Relaxed crystal structures

Co2Pd (I4/mmm), relaxed in r2SCAN:
{"group": "I4/mmm", "cell": {"a": 2.617, "c": 10.802}, "sites": [["Co", "4e", 0, 0, 0.324], ["Pd", "2a", 0, 0, 0]]}

Co2Pt (I4/mmm), relaxed in r2SCAN:
{"group": "I4/mmm", "cell": {"a": 2.654, "c": 10.601}, "sites": [["Co", "4e", 0, 0, 0.3232], ["Pt", "2a", 0, 0, 0]]}

NiIr2 (I4/mmm), relaxed in r2SCAN:
{"group": "I4/mmm", "cell": {"a": 2.691, "c": 10.809}, "sites": [["Ir", "4e", 0, 0, 0.3369], ["Ni", "2a", 0, 0, 0]]}

NiRh2 (I4/mmm), relaxed in r2SCAN:
{"group": "I4/mmm", "cell": {"a": 2.653, "c": 11.037}, "sites": [["Rh", "4e", 0, 0, 0.3378], ["Ni", "2a", 0, 0, 0]]}

Ni2Ir (I4/mmm), relaxed in r2SCAN:
{"group": "I4/mmm", "cell": {"a": 2.609, "c": 10.603}, "sites": [["Ni", "4e", 0, 0, 0.3297], ["Ir", "2a", 0, 0, 0]]}
